Relaxed structures: Pnma NaMgF3(101) on Cmc21 SrBi2Ta2O9(100)

1 cell of NaMgF3(101) on 2 of SrBi2Ta2O9(100), with [010] along [01-1]; the film is strained by +3.5% and +3.1% in the plane and −1.7% along its normal. The learned potential PET-MAD placed the film on the substrate, for up to three pairs of terminations. DFT then relaxed up to 6 Å on each side of the interface, with the rest of the substrate held and the rest of the film rigid, and the same atoms of each slab alone.

The interface (16 Bi, 60 F, 20 Mg, 20 Na, 72 O, 8 Sr and 16 Ta atoms), relaxed in r2SCAN+rVV10:
212
Lattice="5.518 5.5331 0 -5.518 5.5331 0 0 0 57.6" pbc="T T F"
O -1.363 5.213 7.023
O 4.155 5.213 7.023
O -4.125 5.875 7.023
O 1.394 5.875 7.023
Bi -0.221 0.95 8.132
Bi -2.981 4.596 8.12
Bi 2.537 4.596 8.12
Bi -0.221 6.483 8.132
O 0.115 4.758 9.433
O -2.646 6.312 9.433
O 2.872 6.312 9.433
O 0.115 10.291 9.433
O -1.224 2.709 11.173
O 1.533 2.82 11.178
Ta 0.074 4.178 11.233
Ta -2.684 6.886 11.234
Ta 2.834 6.886 11.234
O -1.224 8.242 11.173
O 1.533 8.353 11.178
Ta 0.074 9.712 11.233
O -1.313 5.49 11.694
O 4.205 5.49 11.694
O -4.073 5.575 11.693
O 1.445 5.575 11.693
Sr 0.033 1.392 13.31
O 0.132 3.922 13.31
Sr -2.725 4.141 13.31
Sr 2.792 4.141 13.31
Sr 0.034 6.925 13.31
O -2.627 7.144 13.31
O 2.891 7.144 13.31
O 0.132 9.455 13.31
O -1.349 5.449 15.023
O 4.169 5.449 15.023
O -4.108 5.617 15.023
O 1.41 5.617 15.023
O -1.154 2.648 15.411
O 1.605 2.885 15.411
Ta 0.073 4.16 15.412
Ta -2.685 6.906 15.412
Ta 2.832 6.906 15.412
O -1.154 8.182 15.411
O 1.605 8.418 15.411
Ta 0.073 9.693 15.412
O 0.152 4.501 17.26
O -2.607 6.566 17.26
O 2.911 6.565 17.26
O 0.152 10.034 17.26
Bi -0.213 1.216 18.255
Bi -2.972 4.317 18.255
Bi 2.546 4.317 18.255
Bi -0.213 6.749 18.255
O -1.463 2.712 19.466
O 1.296 2.821 19.466
O -1.463 5.478 19.532
O 4.055 5.479 19.532
O -4.222 5.588 19.532
O 1.296 5.588 19.532
O -1.463 8.245 19.466
O 1.296 8.354 19.466
Bi -0.213 3.983 20.743
Bi -2.972 7.083 20.743
Bi 2.546 7.083 20.743
Bi -0.213 9.516 20.743
O 0.152 1.734 21.738
O -2.607 3.799 21.738
O 2.911 3.799 21.738
O 0.152 7.267 21.738
Ta 0.074 1.393 23.586
Ta -2.685 4.14 23.586
Ta 2.833 4.14 23.586
O -1.154 5.415 23.587
O 4.364 5.415 23.587
O -3.913 5.651 23.587
O 1.605 5.651 23.587
Ta 0.073 6.926 23.586
O -1.349 2.682 23.975
O 1.41 2.851 23.975
O -1.349 8.215 23.975
O 1.41 8.384 23.975
O 0.132 1.156 25.688
Sr 0.033 4.158 25.688
O -2.627 4.377 25.688
O 2.891 4.378 25.688
O 0.132 6.689 25.688
Sr -2.725 6.908 25.688
Sr 2.792 6.908 25.688
Sr 0.034 9.691 25.688
O -1.301 2.726 27.33
O 1.433 2.816 27.326
O -1.325 8.252 27.298
O 1.448 8.336 27.311
Ta 0.086 1.391 27.756
Ta -2.687 4.109 27.752
Ta 2.822 4.127 27.797
O -1.23 5.466 27.839
O 4.292 5.494 27.782
O -3.983 5.568 27.812
Ta 0.048 6.951 27.755
O 1.518 5.61 27.862
O 0.145 1.889 29.596
O -2.617 3.5 29.577
O 2.952 3.634 29.559
O 0.091 7.58 29.554
Bi -0.343 3.622 30.743
Bi 2.314 7.294 30.761
Bi -0.832 8.913 31.026
Bi -3.612 6.652 31.73
O -1.521 7.095 31.771
O -1.429 2.232 31.869
O 1.344 3.141 31.894
O 1.216 8.599 31.882
F 3.017 5.23 33.179
F -2.503 5.041 33.284
F -5.138 5.605 33.291
Mg 4.223 6.778 33.714
Mg 1.456 9.28 33.746
Mg 1.555 3.888 33.752
Mg -1.197 6.65 33.774
F -3.045 7.528 33.786
F 0.304 5.421 33.877
F -0.272 8.343 34.129
F -0.011 2.677 34.328
F 2.672 7.854 34.317
Na -1.419 3.996 35.471
Na -4.161 6.612 35.487
F 2.125 4.003 35.607
F -3.989 4.385 35.611
F 4.357 6.076 35.586
F -1.679 6.369 35.638
Na 1.687 6.391 35.742
Na -1.106 9.352 35.946
F 0.359 7.795 37.032
F -2.283 2.683 37.167
F -0.013 4.918 37.158
F 0.539 2.114 37.282
Mg 1.604 3.808 37.495
Mg -1.15 6.539 37.496
Mg 4.35 6.585 37.488
Mg 1.598 9.318 37.489
F 2.681 5.5 37.751
F -2.283 8.188 37.798
F -0.027 10.47 37.844
F -2.696 5.322 37.965
Na -1.216 3.851 39.11
Na -4.052 6.693 39.217
F -1.107 1.543 39.382
F 1.087 3.737 39.383
F -0.563 6.533 39.357
F 1.63 8.729 39.357
Na -0.938 9.111 39.525
Na 1.742 6.421 39.632
F 3.21 4.949 40.766
F -4.959 5.343 40.87
F -2.706 7.604 40.874
F -2.134 4.772 40.986
Mg 1.687 3.707 41.231
Mg -1.072 6.473 41.231
Mg 4.446 6.473 41.23
Mg 1.688 9.24 41.231
F -0.009 8.174 41.478
F 0.559 5.343 41.59
F 2.813 7.603 41.59
F 0.165 2.464 41.695
Na -3.886 6.528 42.831
Na -1.204 3.837 42.939
F 2.286 3.677 43.079
F -3.777 4.22 43.103
F 4.478 5.873 43.079
F -1.583 6.414 43.104
Na 1.91 6.255 43.246
Na -0.928 9.098 43.354
F 0.54 7.626 44.487
F -2.111 2.487 44.592
F 0.142 4.748 44.595
F 0.714 1.916 44.707
Mg 1.776 3.617 44.953
Mg -0.983 6.384 44.952
Mg 4.536 6.384 44.952
Mg 1.776 9.15 44.951
F 2.839 5.318 45.199
F -2.11 8.02 45.311
F 0.143 10.28 45.311
F -2.505 5.141 45.416
Na -1.034 3.667 46.536
Na -3.856 6.503 46.663
F -0.914 1.357 46.843
F 1.273 3.552 46.844
F -0.39 6.374 46.806
F 1.792 8.557 46.806
Na -0.793 8.961 46.959
Na 1.901 6.26 47.06
F 3.354 4.806 48.281
F -4.807 5.177 48.337
F -2.539 7.458 48.339
F -2.006 4.645 48.352
Mg 1.829 3.511 48.723
Mg -0.914 6.321 48.69
Mg 4.646 6.334 48.721
Mg 1.843 9.079 48.689
F 0.171 7.994 48.916
F 0.691 5.145 49.049
F 3.015 7.472 49.049
F 0.318 2.315 49.234
Na -1.191 3.837 50.284
Na -3.653 6.281 50.285
Na 2.338 5.827 50.468
F 2.412 3.575 50.58
F -3.566 4.003 50.559
F 4.593 5.75 50.58
F -1.37 6.207 50.559
Na -0.867 9.043 50.569

The strained slab of Pnma NaMgF3(101) alone (60 F, 20 Mg and 20 Na atoms), relaxed in r2SCAN+rVV10:
100
Lattice="5.518 5.5331 0 -5.518 5.5331 0 0 0 30.72" pbc="T T F"
F 2.898 5.255 6.724
F -5.254 5.338 6.84
F -2.702 7.895 6.841
F -2.455 5.091 6.921
Mg 1.621 3.867 7.193
Mg 4.282 6.539 7.189
Mg -1.259 6.629 7.229
Mg 1.527 9.426 7.227
F 0.099 2.529 7.39
F 0.226 5.295 7.426
F 2.858 7.938 7.42
F 0.077 8.084 7.358
Na -4.026 6.669 8.717
Na -1.277 3.913 8.779
F 2.101 3.863 9.047
F 4.278 6.059 9.044
Na 1.687 6.48 9.047
F -3.994 4.373 9.082
F -1.741 6.625 9.084
Na -1.073 9.248 9.235
F 0.361 7.798 10.446
F -2.288 2.671 10.535
F -0.046 4.918 10.54
F 0.523 2.101 10.631
Mg 1.597 3.804 10.925
Mg -1.162 6.554 10.933
Mg 4.341 6.559 10.924
Mg 1.601 9.325 10.932
F 2.643 5.508 11.164
F -2.298 8.192 11.293
F -0.036 10.464 11.289
F -2.687 5.319 11.401
Na -1.22 3.849 12.534
Na -4.056 6.691 12.641
F -1.111 1.541 12.806
F 1.083 3.735 12.807
F -0.566 6.531 12.781
F 1.626 8.727 12.781
Na -0.942 9.11 12.948
Na 1.738 6.419 13.056
F 3.206 4.947 14.189
F -4.963 5.341 14.294
F -2.71 7.602 14.297
F -2.138 4.77 14.409
Mg 1.683 3.705 14.655
Mg -1.076 6.471 14.655
Mg 4.442 6.471 14.653
Mg 1.684 9.238 14.654
F -0.013 8.172 14.901
F 0.555 5.341 15.013
F 2.809 7.601 15.013
F 0.161 2.462 15.118
Na -3.89 6.526 16.255
Na -1.207 3.835 16.363
F 2.282 3.675 16.503
F -3.78 4.218 16.527
F 4.474 5.871 16.502
F -1.586 6.412 16.528
Na 1.906 6.253 16.67
Na -0.932 9.096 16.777
F 0.536 7.624 17.911
F -2.114 2.485 18.016
F 0.139 4.746 18.019
F 0.711 1.914 18.131
Mg 1.772 3.615 18.376
Mg -0.987 6.382 18.376
Mg 4.532 6.382 18.376
Mg 1.772 9.148 18.375
F 2.835 5.316 18.623
F -2.114 8.018 18.735
F 0.139 10.278 18.735
F -2.509 5.139 18.84
Na -1.037 3.665 19.96
Na -3.86 6.501 20.087
F -0.394 6.372 20.23
F 1.789 8.555 20.23
F -0.918 1.355 20.267
F 1.269 3.55 20.268
Na -0.796 8.959 20.383
Na 1.897 6.258 20.484
F 3.35 4.804 21.704
F -2.01 4.643 21.776
F -4.811 5.175 21.761
F -2.543 7.456 21.762
Mg 1.825 3.509 22.146
Mg -0.918 6.319 22.113
Mg 4.642 6.332 22.145
Mg 1.839 9.077 22.113
F 0.167 7.992 22.34
F 0.687 5.143 22.473
F 3.012 7.47 22.473
F 0.314 2.313 22.657
Na -1.194 3.835 23.707
Na -3.656 6.279 23.708
Na 2.334 5.824 23.892
F 2.408 3.573 24.004
F -3.57 4.001 23.982
F 4.59 5.748 24.003
F -1.374 6.205 23.983
Na -0.871 9.041 23.993

The interface (16 Bi, 60 F, 20 Mg, 20 Na, 72 O, 8 Sr and 16 Ta atoms), relaxed in r2SCAN+rVV10:
212
Lattice="5.518 5.5331 0 -5.518 5.5331 0 0 0 57.6" pbc="T T F"
O -1.363 5.213 7.123
O 4.155 5.213 7.123
O -4.125 5.875 7.123
O 1.394 5.875 7.123
Bi -0.221 0.95 8.233
Bi -2.981 4.596 8.221
Bi 2.537 4.596 8.221
Bi -0.221 6.483 8.233
O 0.115 4.758 9.534
O -2.646 6.312 9.534
O 2.872 6.312 9.534
O 0.115 10.291 9.534
O -1.224 2.709 11.273
O 1.533 2.82 11.279
Ta 0.074 4.178 11.334
Ta -2.684 6.886 11.335
Ta 2.834 6.886 11.335
O -1.224 8.242 11.273
O 1.533 8.353 11.279
Ta 0.074 9.712 11.334
O -1.313 5.49 11.794
O 4.205 5.49 11.794
O -4.073 5.575 11.793
O 1.445 5.575 11.793
Sr 0.033 1.392 13.411
O 0.132 3.922 13.411
Sr -2.725 4.141 13.411
Sr 2.792 4.141 13.411
Sr 0.034 6.925 13.411
O -2.627 7.144 13.411
O 2.891 7.144 13.411
O 0.132 9.455 13.411
O -1.349 5.449 15.124
O 4.169 5.449 15.124
O -4.108 5.617 15.124
O 1.41 5.617 15.124
O -1.154 2.648 15.512
O 1.605 2.885 15.512
Ta 0.073 4.16 15.513
Ta -2.685 6.906 15.513
Ta 2.832 6.906 15.513
O -1.154 8.182 15.512
O 1.605 8.418 15.512
Ta 0.073 9.693 15.513
O 0.152 4.501 17.361
O -2.607 6.566 17.361
O 2.911 6.565 17.361
O 0.152 10.034 17.361
Bi -0.213 1.216 18.355
Bi -2.972 4.317 18.355
Bi 2.546 4.317 18.355
Bi -0.213 6.749 18.355
O -1.463 2.712 19.567
O 1.296 2.821 19.567
O -1.463 5.478 19.632
O 4.055 5.479 19.632
O -4.222 5.588 19.632
O 1.296 5.588 19.632
O -1.463 8.245 19.567
O 1.296 8.354 19.567
Bi -0.213 3.983 20.844
Bi -2.972 7.083 20.844
Bi 2.546 7.083 20.844
Bi -0.213 9.516 20.844
O 0.152 1.734 21.838
O -2.607 3.799 21.838
O 2.911 3.799 21.838
O 0.152 7.267 21.838
Ta 0.074 1.393 23.687
Ta -2.685 4.14 23.687
Ta 2.833 4.14 23.687
O -1.154 5.415 23.687
O 4.364 5.415 23.687
O -3.913 5.651 23.687
O 1.605 5.651 23.687
Ta 0.073 6.926 23.687
O -1.349 2.682 24.075
O 1.41 2.851 24.075
O -1.349 8.215 24.075
O 1.41 8.384 24.075
O 0.132 1.156 25.788
Sr 0.033 4.158 25.788
O -2.627 4.377 25.788
O 2.891 4.378 25.788
O 0.132 6.689 25.788
Sr -2.725 6.908 25.788
Sr 2.792 6.908 25.788
Sr 0.034 9.691 25.788
O -1.324 2.721 27.422
O 1.436 2.812 27.427
O -1.323 8.255 27.425
O 1.435 8.345 27.429
Ta 0.09 1.409 27.867
Ta -2.667 4.125 27.869
Ta 2.849 4.123 27.87
O -1.223 5.483 27.925
O 4.295 5.483 27.925
O -3.982 5.584 27.926
O 1.536 5.584 27.93
Ta 0.09 6.944 27.872
O 0.06 1.944 29.677
O -2.687 3.591 29.68
O 2.831 3.591 29.682
O 0.055 7.475 29.684
Bi 0.331 3.795 30.9
Bi -2.42 7.257 30.903
Bi 3.072 7.263 30.897
Bi 0.306 9.357 30.901
O 1.562 2.567 31.989
O -1.193 2.936 31.991
O 1.558 8.139 31.989
O -1.204 8.494 32.01
F 0.536 4.797 33.15
F -2.146 6.291 33.108
F 3.265 6.27 33.143
F 0.455 10.332 33.087
Na -2.659 4.078 33.344
Na 0.079 1.476 33.415
Na 2.85 4.067 33.433
Na 0.097 6.984 33.384
F 1.559 2.609 34.758
F -1.267 2.998 34.814
F 1.479 8.05 34.824
Mg -2.452 6.868 35.038
F -1.237 8.511 35.044
Mg 0.356 9.748 35.035
Mg 0.335 4.179 35.056
F -3.479 5.221 35.12
Mg 3.101 6.876 35.054
F 1.977 5.28 35.434
F -0.794 5.787 35.448
F 4.777 5.831 35.365
Na -2.354 4.128 36.765
Na 0.516 7.09 36.842
F 0.268 3.631 36.951
F -2.906 7.037 36.952
F 3.015 7.396 36.964
F 0.723 9.518 36.965
Na 2.923 3.927 37.082
Na 0.238 1.31 37.172
F 4.251 5.332 38.374
F 1.384 5.727 38.479
F -0.869 7.987 38.482
F -1.441 5.156 38.594
Mg 0.255 4.09 38.839
Mg -2.503 6.857 38.839
Mg 3.015 6.857 38.838
Mg 0.256 9.624 38.839
F 1.952 3.024 39.086
F -0.87 2.454 39.198
F -4.134 5.726 39.198
F 1.778 8.38 39.303
Na 0.311 6.912 40.44
Na -2.371 4.221 40.547
F 0.202 4.603 40.711
F 2.983 6.257 40.687
F -1.992 6.798 40.713
F -0.343 9.593 40.687
Na 0.033 1.106 40.854
Na 2.871 3.948 40.962
F 1.403 2.476 42.095
F -1.464 2.871 42.2
F -3.717 5.131 42.203
F 1.229 7.833 42.315
Mg 0.167 4.001 42.559
Mg -2.592 6.768 42.56
Mg 2.925 6.767 42.56
Mg 0.167 9.534 42.561
F 4.622 5.701 42.807
F 1.8 5.131 42.919
F -1.465 8.403 42.919
F -1.07 5.524 43.024
Na -2.537 4.055 44.161
Na 0.298 6.898 44.268
F 0.135 3.401 44.408
F -3.191 6.737 44.408
F 2.871 7.28 44.433
F 0.677 9.475 44.434
Na 2.703 3.783 44.576
Na 0.023 1.092 44.683
F 4.074 5.153 45.819
F 1.213 5.54 45.92
F -1.056 7.817 45.921
F -1.624 4.971 46.043
Mg 0.069 3.913 46.286
Mg -2.677 6.67 46.287
Mg 2.845 6.682 46.279
Mg 0.082 9.452 46.28
F 1.763 2.834 46.584
F -1.047 2.273 46.675
F -4.315 5.55 46.674
F 1.606 8.209 46.761
Na 0.172 6.765 47.978
F 2.762 6.111 48.132
F -0.491 9.379 48.132
Na -2.587 4.012 48.155
F 0.003 4.412 48.167
F -2.18 6.605 48.167
Na -0.033 1.036 48.437
Na 2.737 3.817 48.497
F 1.348 2.422 49.835
F -1.413 2.536 49.804
F -4.057 5.19 49.803
F 1.323 7.932 49.876
Mg 0.006 3.941 50.024
Mg -2.653 6.611 50.022
Mg 2.767 6.588 49.986
Mg -0.015 9.38 49.987
F 4.295 5.379 50.292
F 1.499 5.15 50.382
F -1.453 8.11 50.382
F -1.385 5.216 50.497

The strained slab of Pnma NaMgF3(101) alone (60 F, 20 Mg and 20 Na atoms), relaxed in r2SCAN+rVV10:
100
Lattice="5.518 5.5331 0 -5.518 5.5331 0 0 0 30.72" pbc="T T F"
F 0.323 4.739 6.721
F 3.201 6.466 6.735
F -1.856 6.908 6.719
Na 0.376 6.978 6.717
F -0.136 9.8 6.736
Na -1.935 4.654 6.822
Na 0.046 1.106 6.999
Na 3.106 4.194 7.002
F 1.562 2.63 8.069
F -1.263 3.015 8.247
F -3.573 5.327 8.248
F 1.41 8.009 8.386
Mg 0.373 4.151 8.572
Mg 3.091 6.931 8.601
Mg -2.44 6.968 8.571
Mg 0.332 9.693 8.601
F 4.761 5.836 8.937
F 1.96 5.301 8.964
F -0.917 5.675 9.019
F -1.292 8.555 8.966
Na -2.37 4.22 10.23
Na 0.451 7.049 10.331
F 0.332 3.588 10.453
F -3 6.926 10.453
F 3.041 7.454 10.488
F 0.856 9.64 10.489
Na 2.909 3.978 10.63
Na 0.213 1.28 10.752
F 4.261 5.335 11.88
F 1.393 5.73 11.985
F -0.86 7.99 11.988
F -1.432 5.159 12.1
Mg 0.265 4.093 12.345
Mg -2.493 6.86 12.345
Mg 3.024 6.86 12.344
Mg 0.266 9.627 12.345
F 1.962 3.027 12.592
F -0.86 2.457 12.704
F -4.125 5.729 12.704
F 1.788 8.383 12.809
Na 0.32 6.914 13.946
Na -2.362 4.223 14.053
F 0.211 4.606 14.217
F 2.992 6.26 14.193
F -1.983 6.801 14.218
F -0.333 9.596 14.193
Na 0.042 1.109 14.36
Na 2.88 3.951 14.468
F 1.412 2.479 15.601
F -1.455 2.874 15.706
F -3.708 5.134 15.709
F 1.238 7.836 15.821
Mg 0.176 4.003 16.065
Mg -2.583 6.771 16.066
Mg 2.934 6.77 16.066
Mg 0.176 9.537 16.067
F 4.631 5.704 16.313
F 1.809 5.134 16.425
F -1.455 8.406 16.425
F -1.061 5.527 16.53
Na -2.528 4.058 17.667
Na 0.308 6.901 17.774
F 0.144 3.404 17.914
F -3.182 6.74 17.914
F 2.881 7.283 17.939
F 0.687 9.478 17.94
Na 2.712 3.786 18.082
Na 0.032 1.095 18.189
F 4.083 5.156 19.325
F 1.222 5.543 19.426
F -1.047 7.82 19.427
F -1.615 4.974 19.549
Mg 0.078 3.916 19.792
Mg -2.668 6.673 19.793
Mg 2.854 6.684 19.785
Mg 0.091 9.454 19.786
F 1.772 2.837 20.091
F -1.038 2.276 20.18
F -4.306 5.552 20.18
F 1.615 8.212 20.267
Na 0.181 6.768 21.484
F 2.772 6.113 21.638
F -0.482 9.382 21.638
Na -2.577 4.015 21.661
F 0.012 4.414 21.672
F -2.171 6.608 21.673
Na -0.024 1.039 21.943
Na 2.747 3.819 22.003
F 1.357 2.425 23.341
F -1.403 2.539 23.31
F -4.048 5.192 23.309
F 1.332 7.935 23.382
Mg 0.016 3.944 23.53
Mg -2.644 6.614 23.528
Mg 2.776 6.591 23.492
Mg -0.006 9.383 23.493
F 4.304 5.382 23.798
F 1.508 5.152 23.888
F -1.444 8.113 23.888
F -1.375 5.218 24.003
